Relaxed structures from a DFT study of these cases:
- a top Ti atom (originally bonded to 5 O) carrying 1 hfac (the surface has 1 H on its O atoms) on bare anatase TiO2(101)
- the reaction Ti(hfac)* + Hhfac(g) → Ti(hfac)2* + H* (on O) at a top Ti atom (originally bonded to 5 O) on bare anatase TiO2(101)
- a top Ti atom (originally bonded to 5 O) carrying 2 hfac (the surface has 2 H on its O atoms) on bare anatase TiO2(101)

They can include metastable forms and reference structures, such as a clean host or a free molecule. Learned potentials proposed many of the starting structures, and made any amorphous part.

A slab (C10F12H4O132Ti64), relaxed in r2SCAN+rVV10 with the first 48 atoms held:
222
Lattice="12.7285 0 0 -3.7716 12.1569 0 0 0 32.5" pbc="T T F"
O 11.499 0.903 6
O 6.255 2.423 6
O 1.01 3.942 6
O 8.494 5.462 6
O 3.249 6.982 6
O -1.995 8.501 6
O 5.488 10.021 6
O 0.244 11.54 6
O 8.688 0.63 6.66
O 3.443 2.15 6.66
O 10.927 3.67 6.66
O 5.682 5.189 6.66
O 0.438 6.709 6.66
O 7.922 8.229 6.66
O 2.677 9.748 6.66
O -2.568 11.268 6.66
Ti 2.732 0.33 6.878
Ti 10.216 1.849 6.878
Ti 4.971 3.369 6.878
Ti -0.273 4.889 6.878
Ti 7.211 6.408 6.878
Ti 1.966 7.928 6.878
Ti 9.45 9.448 6.878
Ti 4.205 10.967 6.878
Ti 12.449 0.203 7.408
O 1.151 1.494 7.402
Ti 7.205 1.722 7.408
O 8.635 3.014 7.402
Ti 1.96 3.242 7.408
O 3.39 4.533 7.402
Ti 9.444 4.762 7.408
O -1.854 6.053 7.402
Ti 4.199 6.281 7.408
O 5.63 7.573 7.402
Ti -1.045 7.801 7.408
O 0.385 9.092 7.402
Ti 6.439 9.32 7.408
O 7.869 10.612 7.402
Ti 1.194 10.84 7.408
O 2.624 12.132 7.402
O 10.98 1.286 8.378
O 5.735 2.806 8.378
O 0.491 4.326 8.378
O 7.974 5.845 8.378
O 2.73 7.365 8.378
O -2.515 8.884 8.378
O 4.969 10.404 8.378
O -0.276 11.924 8.378
O 2.301 2.989 9.448
O 9.791 4.511 9.448
O 4.536 6.033 9.444
O 6.779 9.072 9.448
O -3.709 12.111 9.448
O 7.549 1.462 9.46
O -0.697 7.545 9.462
O 1.544 10.583 9.464
Ti 11.381 0.99 10.318
Ti 6.156 2.49 10.312
Ti 0.895 4.028 10.32
Ti 8.38 5.551 10.318
Ti 3.124 7.071 10.314
Ti -2.098 8.58 10.32
Ti 5.369 10.11 10.32
Ti 0.137 11.622 10.316
O 4.703 1.22 10.382
O -0.55 2.749 10.377
O 6.937 4.263 10.375
O 1.689 5.787 10.382
O 9.179 7.306 10.38
O 3.928 8.826 10.382
O -1.306 10.341 10.385
O 6.167 11.865 10.382
O 2.377 0.592 10.921
O 9.856 2.115 10.935
O 4.609 3.632 10.915
O 6.851 6.674 10.915
O 1.607 8.192 10.942
O 9.093 9.714 10.921
Ti 8.441 0.814 11.04
Ti 3.19 2.341 10.986
Ti 10.667 3.861 10.991
O -0.628 5.153 10.955
Ti 5.427 5.368 10.968
Ti 0.181 6.896 11.025
Ti 7.667 8.421 10.981
Ti 2.425 9.932 11.02
O 3.847 11.224 10.962
Ti -2.823 11.458 10.985
O 12.231 0.36 11.843
O 6.99 1.879 11.849
O 1.752 3.399 11.84
O 9.231 4.923 11.839
O 3.977 6.444 11.843
O 6.223 9.481 11.842
O -1.255 7.955 11.852
O 0.991 10.998 11.856
O 5.752 5.135 12.921
O 7.988 8.179 12.943
O -2.494 11.219 12.944
O 8.771 0.575 12.986
O 3.518 2.097 12.954
O 10.992 3.605 12.955
O 0.544 6.678 13
O 2.742 9.655 13.014
Ti 12.561 0.121 13.797
Ti 7.346 1.612 13.797
Ti 2.077 3.156 13.798
Ti 9.567 4.681 13.805
Ti 4.296 6.199 13.772
Ti -0.908 7.711 13.816
Ti 6.547 9.248 13.795
Ti 1.313 10.758 13.793
O 5.898 0.338 13.876
O 0.645 1.868 13.863
O 8.138 3.379 13.859
O 2.874 4.919 13.871
O 10.38 6.426 13.865
O 5.095 7.959 13.868
O -0.113 9.466 13.869
O 7.361 10.983 13.886
O 5.808 2.752 14.408
O 0.558 4.272 14.4
Ti 6.615 4.492 14.422
O 8.051 5.791 14.399
O -2.444 8.834 14.407
O -0.198 11.873 14.422
O 11.063 1.229 14.458
Ti 4.374 1.475 14.487
Ti -0.88 2.99 14.486
Ti 8.852 7.55 14.459
O 5.045 10.348 14.456
Ti -1.639 10.586 14.466
Ti 1.353 6.005 14.585
O 2.847 7.271 14.626
Ti 3.628 9.064 14.578
Ti 5.867 12.094 14.614
O 2.956 2.515 15.338
O 10.435 4.047 15.341
O 5.207 5.547 15.292
O 7.42 8.577 15.327
O -3.048 11.629 15.327
O 8.177 1.002 15.356
O -0.067 7.094 15.377
O 2.16 10.135 15.388
O -0.477 2.768 16.425
O 6.967 4.246 16.403
O 9.218 7.274 16.415
O -1.261 10.292 16.413
O 4.762 1.201 16.451
O 1.616 5.64 16.511
O 3.989 8.9 16.54
O 6.194 11.836 16.497
H 3.474 6.773 16.671
O 9.298 2.554 17.338
Ti 5.5 5.263 17.265
Ti 7.77 8.393 17.341
Ti 2.449 9.949 17.31
Ti -2.738 11.403 17.339
Ti 8.531 0.782 17.354
O 1.858 0.986 17.374
Ti 3.28 2.266 17.375
Ti 10.744 3.81 17.382
O 4.061 4.042 17.377
O -1.201 5.56 17.402
Ti 0.249 6.833 17.4
O 6.251 7.094 17.391
O 1.084 8.581 17.419
O 8.55 10.109 17.381
O 3.3 11.651 17.426
O 3.803 6.539 17.559
Ti 0.238 2.145 17.928
Ti 7.734 3.69 17.929
Ti 9.963 6.72 17.932
Ti -0.528 9.749 17.937
O 12.272 0.37 17.977
Ti 5.518 0.669 17.981
O 7.024 1.899 18.136
Ti 2.395 5.101 18.141
Ti 4.872 8.266 18.068
O 6.254 9.487 18.097
O 1.005 10.986 18.131
O 1.767 3.328 18.178
O 9.254 4.899 18.17
O -1.243 7.939 18.15
Ti 7.017 11.299 18.175
O 6.413 4.656 18.746
O 9.421 0.205 18.818
O 4.209 1.613 18.816
O 11.663 3.079 18.793
O 8.656 7.665 18.774
O -1.808 10.714 18.777
O 1.122 6.152 18.868
O 3.387 9.271 18.908
H 3.661 9.801 19.703
O 3.44 5.069 19.842
O 5.088 7.408 19.86
O 7.545 11.063 20.046
F 2.732 12.147 20.405
F 0.299 1.026 20.669
O 4.732 10.452 20.772
C 4.06 4.865 20.909
C 5.446 6.894 20.946
F 7.73 1.641 21.118
F 2.685 2.938 21.133
F 7.11 8.587 21.067
C 7.357 11.805 21.076
C 4.919 11.585 21.194
C 7.448 0.352 21.317
C 5.01 5.693 21.496
C 12.422 0.263 21.617
F 4.801 2.717 21.568
C 3.748 3.545 21.648
C 6.161 12.136 21.649
C 6.449 7.704 21.795
F -3.217 11.46 21.956
H 9.912 0.777 22.378
H 5.441 5.382 22.436
F 7.338 6.892 22.391
F 6.89 0.229 22.526
F 12.223 1.046 22.682
F 5.785 8.357 22.766
F 3.513 3.777 22.95

A slab (C10F12H4O132Ti64), relaxed in r2SCAN+rVV10 with the first 48 atoms held:
222
Lattice="12.7285 0 0 -3.7716 12.1569 0 0 0 32.5" pbc="T T F"
O 11.499 0.903 6
O 6.255 2.423 6
O 1.01 3.942 6
O 8.494 5.462 6
O 3.249 6.982 6
O -1.995 8.501 6
O 5.488 10.021 6
O 0.244 11.54 6
O 8.688 0.63 6.66
O 3.443 2.15 6.66
O 10.927 3.67 6.66
O 5.682 5.189 6.66
O 0.438 6.709 6.66
O 7.922 8.229 6.66
O 2.677 9.748 6.66
O -2.568 11.268 6.66
Ti 2.732 0.33 6.878
Ti 10.216 1.849 6.878
Ti 4.971 3.369 6.878
Ti -0.273 4.889 6.878
Ti 7.211 6.408 6.878
Ti 1.966 7.928 6.878
Ti 9.45 9.448 6.878
Ti 4.205 10.967 6.878
Ti 12.449 0.203 7.408
O 1.151 1.494 7.402
Ti 7.205 1.722 7.408
O 8.635 3.014 7.402
Ti 1.96 3.242 7.408
O 3.39 4.533 7.402
Ti 9.444 4.762 7.408
O -1.854 6.053 7.402
Ti 4.199 6.281 7.408
O 5.63 7.573 7.402
Ti -1.045 7.801 7.408
O 0.385 9.092 7.402
Ti 6.439 9.32 7.408
O 7.869 10.612 7.402
Ti 1.194 10.84 7.408
O 2.624 12.132 7.402
O 10.98 1.286 8.378
O 5.735 2.806 8.378
O 0.491 4.326 8.378
O 7.974 5.845 8.378
O 2.73 7.365 8.378
O -2.515 8.884 8.378
O 4.969 10.404 8.378
O -0.276 11.924 8.378
O 7.544 1.467 9.446
O 9.79 4.513 9.443
O 4.535 6.032 9.446
O 6.783 9.075 9.45
O 2.302 2.984 9.454
O -0.697 7.547 9.464
O 1.542 10.582 9.462
O -3.703 12.107 9.462
Ti 11.415 0.969 10.311
Ti 6.135 2.504 10.317
Ti 0.899 4.02 10.316
Ti 8.384 5.553 10.317
Ti 3.117 7.069 10.315
Ti -2.096 8.581 10.32
Ti 5.373 10.112 10.321
Ti 0.118 11.626 10.305
O 4.699 1.218 10.385
O -0.546 2.745 10.376
O 6.933 4.268 10.375
O 1.691 5.784 10.384
O 9.177 7.309 10.381
O 3.924 8.828 10.374
O -1.302 10.338 10.396
O 6.169 11.864 10.375
O 2.38 0.588 10.937
O 9.852 2.117 10.926
O 4.609 3.632 10.92
O -0.628 5.152 10.944
O 6.851 6.677 10.919
O 1.608 8.192 10.946
O 9.094 9.712 10.934
O 3.845 11.226 10.945
Ti 8.444 0.829 10.984
Ti 3.188 2.337 11.013
Ti 10.667 3.851 10.983
Ti 5.43 5.38 10.97
Ti 0.179 6.887 11.028
Ti 7.666 8.425 10.987
Ti 2.434 9.931 11
Ti -2.818 11.445 11.066
O 12.232 0.361 11.849
O 6.988 1.879 11.839
O 1.747 3.398 11.844
O 9.235 4.925 11.833
O 3.977 6.458 11.844
O 6.212 9.474 11.844
O -1.256 7.955 11.857
O 0.989 10.992 11.854
O 8.751 0.559 12.944
O 11 3.618 12.943
O 5.74 5.141 12.919
O 3.52 2.097 12.971
O 0.541 6.676 12.999
O 7.987 8.187 12.95
O 2.754 9.659 13.022
O -2.495 11.216 12.991
Ti 1.257 10.772 13.746
Ti 12.616 0.084 13.811
Ti 7.309 1.629 13.79
Ti 2.076 3.143 13.798
O 8.133 3.384 13.842
Ti 9.577 4.681 13.796
Ti 4.28 6.205 13.776
Ti -0.908 7.719 13.813
Ti 6.551 9.249 13.807
O 5.889 0.337 13.885
O 0.652 1.86 13.865
O 2.869 4.924 13.866
O 10.382 6.429 13.875
O 5.086 7.969 13.88
O -0.121 9.468 13.899
O 7.357 10.98 13.856
O 11.047 1.237 14.388
O 5.812 2.752 14.413
O 0.555 4.264 14.419
Ti 6.627 4.508 14.408
O 8.05 5.797 14.371
O -2.444 8.829 14.44
Ti 4.374 1.466 14.545
Ti -0.884 2.972 14.472
Ti 8.855 7.554 14.463
O 5.045 10.347 14.492
O -0.203 11.869 14.451
Ti 5.866 12.128 14.468
Ti 1.351 5.995 14.585
O 2.85 7.283 14.646
Ti 3.627 9.076 14.559
Ti -1.624 10.556 14.692
O 8.207 1.004 15.322
O 2.931 2.512 15.345
O 10.433 4.028 15.328
O 5.201 5.56 15.287
O 7.42 8.591 15.335
O -0.058 7.099 15.374
O 2.128 10.121 15.375
O -3.092 11.637 15.379
O -0.52 2.664 16.416
O 6.984 4.295 16.37
O 9.182 7.254 16.416
O 6.258 11.875 16.42
O 4.748 1.22 16.465
O 1.628 5.645 16.498
O -1.297 10.297 16.517
H 3.448 6.806 16.734
O 3.952 8.948 16.682
Ti 5.456 5.237 17.242
Ti 2.358 9.984 17.201
Ti 8.489 0.784 17.323
O 4.064 4.027 17.343
O -1.21 5.54 17.341
O 1.848 0.951 17.401
Ti 3.273 2.231 17.356
O 9.325 2.537 17.351
Ti 10.764 3.784 17.379
Ti 0.229 6.836 17.379
O 6.209 7.154 17.374
Ti 7.788 8.396 17.356
O 8.54 10.105 17.392
Ti -2.659 11.329 17.42
O 3.312 11.653 17.355
O 1.1 8.566 17.469
O 3.791 6.535 17.606
Ti 0.233 2.095 17.923
Ti 7.75 3.711 17.883
Ti 9.97 6.694 17.919
Ti 6.988 11.349 17.946
O 7.031 1.939 17.971
O 0.975 11.034 18.007
Ti 5.522 0.666 18.071
O 1.748 3.306 18.136
Ti 2.363 5.08 18.13
O -1.268 7.889 18.124
Ti 4.92 8.253 18.115
O 12.278 0.319 18.201
O 9.273 4.884 18.178
O 6.271 9.513 18.209
Ti -0.426 9.67 18.396
O 6.412 4.658 18.706
O 9.42 0.096 18.784
O 4.183 1.635 18.823
O 11.706 3.094 18.79
O 8.656 7.655 18.774
O 1.074 6.088 18.85
O -1.863 10.695 18.909
O 3.313 9.332 19.221
O 3.462 4.964 19.817
O 6.384 0.279 19.883
O 5.165 7.323 19.858
O 0.2 9.355 20.067
C 3.25 9.553 20.489
C 4.155 4.711 20.822
C 5.642 6.678 20.83
F 2.551 7.284 20.802
C 3.367 12.038 20.774
H -0.256 9.631 20.868
F 7.898 2.125 20.965
F 2.71 2.844 21.114
F 7.018 8.587 21.155
C 3.521 10.707 21.19
C 5.213 5.462 21.335
F 7.942 6.634 21.392
C 2.883 8.389 21.44
C 7.824 0.969 21.631
F 4.811 2.563 21.589
C 3.791 3.433 21.611
C 6.819 7.341 21.577
F 9.057 0.603 21.989
H 5.718 5.08 22.212
F 1.858 8.746 22.231
H 3.754 10.575 22.242
F 3.913 8.121 22.28
F 7.114 1.179 22.754
F 3.549 3.74 22.898
F 6.584 7.381 22.899

A slab (C10F12H4O132Ti64), relaxed in r2SCAN+rVV10 with the first 48 atoms held:
222
Lattice="12.7285 0 0 -3.7716 12.1569 0 0 0 32.5" pbc="T T F"
O 11.499 0.903 6
O 6.255 2.423 6
O 1.01 3.942 6
O 8.494 5.462 6
O 3.249 6.982 6
O -1.995 8.501 6
O 5.488 10.021 6
O 0.244 11.54 6
O 8.688 0.63 6.66
O 3.443 2.15 6.66
O 10.927 3.67 6.66
O 5.682 5.189 6.66
O 0.438 6.709 6.66
O 7.922 8.229 6.66
O 2.677 9.748 6.66
O -2.568 11.268 6.66
Ti 2.732 0.33 6.878
Ti 10.216 1.849 6.878
Ti 4.971 3.369 6.878
Ti -0.273 4.889 6.878
Ti 7.211 6.408 6.878
Ti 1.966 7.928 6.878
Ti 9.45 9.448 6.878
Ti 4.205 10.967 6.878
Ti 12.449 0.203 7.408
O 1.151 1.494 7.402
Ti 7.205 1.722 7.408
O 8.635 3.014 7.402
Ti 1.96 3.242 7.408
O 3.39 4.533 7.402
Ti 9.444 4.762 7.408
O -1.854 6.053 7.402
Ti 4.199 6.281 7.408
O 5.63 7.573 7.402
Ti -1.045 7.801 7.408
O 0.385 9.092 7.402
Ti 6.439 9.32 7.408
O 7.869 10.612 7.402
Ti 1.194 10.84 7.408
O 2.624 12.132 7.402
O 10.98 1.286 8.378
O 5.735 2.806 8.378
O 0.491 4.326 8.378
O 7.974 5.845 8.378
O 2.73 7.365 8.378
O -2.515 8.884 8.378
O 4.969 10.404 8.378
O -0.276 11.924 8.378
O 2.303 2.991 9.444
O -3.708 12.107 9.44
O 7.552 1.472 9.451
O 9.788 4.509 9.454
O 4.542 6.029 9.451
O -0.699 7.548 9.457
O 6.781 9.067 9.453
O 1.539 10.583 9.454
Ti 11.386 0.992 10.318
Ti 6.141 2.507 10.315
Ti 0.896 4.03 10.319
Ti 8.381 5.547 10.323
Ti 3.134 7.067 10.323
Ti -2.107 8.578 10.323
Ti 5.373 10.101 10.323
Ti 0.137 11.619 10.324
O 4.703 1.223 10.377
O -0.547 2.747 10.382
O 6.94 4.262 10.383
O 1.692 5.787 10.384
O 9.175 7.303 10.381
O 3.93 8.823 10.38
O -1.307 10.337 10.38
O 6.173 11.862 10.38
O 2.375 0.592 10.917
O 9.861 2.114 10.938
O 4.614 3.632 10.922
O -0.631 5.154 10.93
O 6.852 6.672 10.932
O 1.608 8.19 10.949
O 9.09 9.71 10.925
O 3.847 11.23 10.93
Ti 8.437 0.814 10.99
Ti 3.186 2.337 10.98
Ti 10.67 3.864 10.996
Ti 5.425 5.379 10.988
Ti 0.179 6.9 11.005
Ti 7.662 8.42 10.994
Ti 2.42 9.939 11.002
Ti -2.822 11.454 10.971
O 12.249 0.356 11.833
O 6.992 1.869 11.846
O 1.755 3.399 11.838
O 3.993 6.439 11.847
O 6.221 9.472 11.849
O 9.233 4.922 11.85
O -1.262 7.948 11.852
O 0.991 10.997 11.851
O 3.527 2.087 12.941
O -2.478 11.204 12.934
O 8.772 0.564 12.954
O 11.012 3.632 12.962
O 5.76 5.124 12.953
O 0.507 6.634 12.976
O 8 8.171 12.964
O 2.774 9.694 12.971
Ti 12.599 0.119 13.789
Ti 7.329 1.624 13.782
Ti 2.091 3.148 13.8
Ti 9.567 4.667 13.816
Ti 4.319 6.175 13.808
Ti -0.913 7.7 13.821
Ti 6.571 9.228 13.822
Ti 1.341 10.725 13.823
O 5.924 0.318 13.896
O 0.666 1.86 13.857
O 8.14 3.374 13.863
O 2.897 4.893 13.875
O 10.381 6.412 13.899
O 5.135 7.932 13.896
O -0.104 9.447 13.853
O 7.391 10.975 13.865
O 11.078 1.234 14.367
O 5.82 2.733 14.404
O 0.576 4.258 14.429
O 8.053 5.781 14.428
O 2.81 7.289 14.42
O -2.432 8.823 14.423
O -0.182 11.855 14.402
Ti 4.374 1.452 14.467
Ti -0.865 2.984 14.486
Ti 6.614 4.494 14.478
Ti 1.373 6.018 14.517
Ti 8.852 7.544 14.495
Ti 3.631 9.04 14.507
O 5.068 10.346 14.456
Ti -1.625 10.575 14.455
Ti 5.889 12.093 14.475
O 8.239 0.998 15.341
O 2.963 2.489 15.327
O 5.2 5.527 15.344
O -3.016 11.628 15.324
O 10.431 3.994 15.358
O -0.023 7.088 15.371
O 7.427 8.587 15.358
O 2.178 10.042 15.367
O 4.754 1.174 16.416
O -0.48 2.669 16.429
O 6.999 4.181 16.426
O 9.232 7.263 16.429
O -1.197 10.29 16.41
O 6.352 11.916 16.417
O 1.735 5.688 16.461
O 3.955 8.769 16.463
H 4.721 8.322 16.854
O 3.269 11.643 17.203
Ti 8.487 0.715 17.278
O 6.395 6.984 17.334
O 8.581 10.13 17.311
O 1.868 0.958 17.363
Ti 3.326 2.272 17.37
Ti 10.762 3.765 17.393
O 4.068 4.008 17.356
Ti 5.565 5.341 17.37
O -1.157 5.522 17.39
Ti 0.289 6.795 17.408
Ti 7.679 8.276 17.422
Ti 2.578 9.846 17.39
Ti -2.642 11.375 17.354
O 9.356 2.434 17.467
O 1.173 8.539 17.507
Ti 5.515 0.597 17.915
Ti 0.286 2.131 17.941
Ti 7.753 3.633 17.936
Ti 9.996 6.698 17.916
Ti -0.442 9.714 17.919
Ti 7.174 11.271 17.886
Ti 2.453 5.083 17.993
O 7.063 1.79 18.139
O 9.282 4.856 18.122
O -1.192 7.911 18.117
O 12.346 0.325 18.2
O 1.8 3.299 18.174
O 4 6.266 18.225
O 1.072 10.941 18.154
O 6.389 9.507 18.289
O 5.465 11.867 18.715
O 4.247 1.569 18.79
O 11.725 3.088 18.802
O 6.477 4.586 18.801
O 1.18 6.069 18.831
H 3.958 7.047 18.798
O 8.697 7.619 18.803
O -1.73 10.661 18.775
O 3.615 9.61 18.918
Ti 5.172 10.113 19.635
O 7.187 10.983 20.312
F 3.292 4.236 20.373
O 3.491 6.858 20.768
O 5.532 8.707 20.835
F 0.144 1.342 20.862
O 4.489 11.28 21.11
F -3.078 11.409 21.07
C 7.335 11.916 21.14
C 4.326 6.163 21.32
F 6.92 1.535 21.429
C 12.56 0.17 21.466
C 3.985 4.657 21.465
F 8.316 8.565 21.464
F 5.056 3.875 21.585
C 6.062 7.848 21.633
C 8.761 0.117 21.71
C 10.099 0.468 21.801
C 5.577 6.598 21.878
C 7.332 8.333 22.332
C 7.701 0.998 22.383
H 10.378 1.296 22.435
F 3.197 4.457 22.528
H 6.149 5.926 22.499
F -0.024 0.361 22.784
F 7.071 9.495 22.971
F 8.235 2.002 23.088
F 6.929 0.277 23.196
F 7.775 7.46 23.243
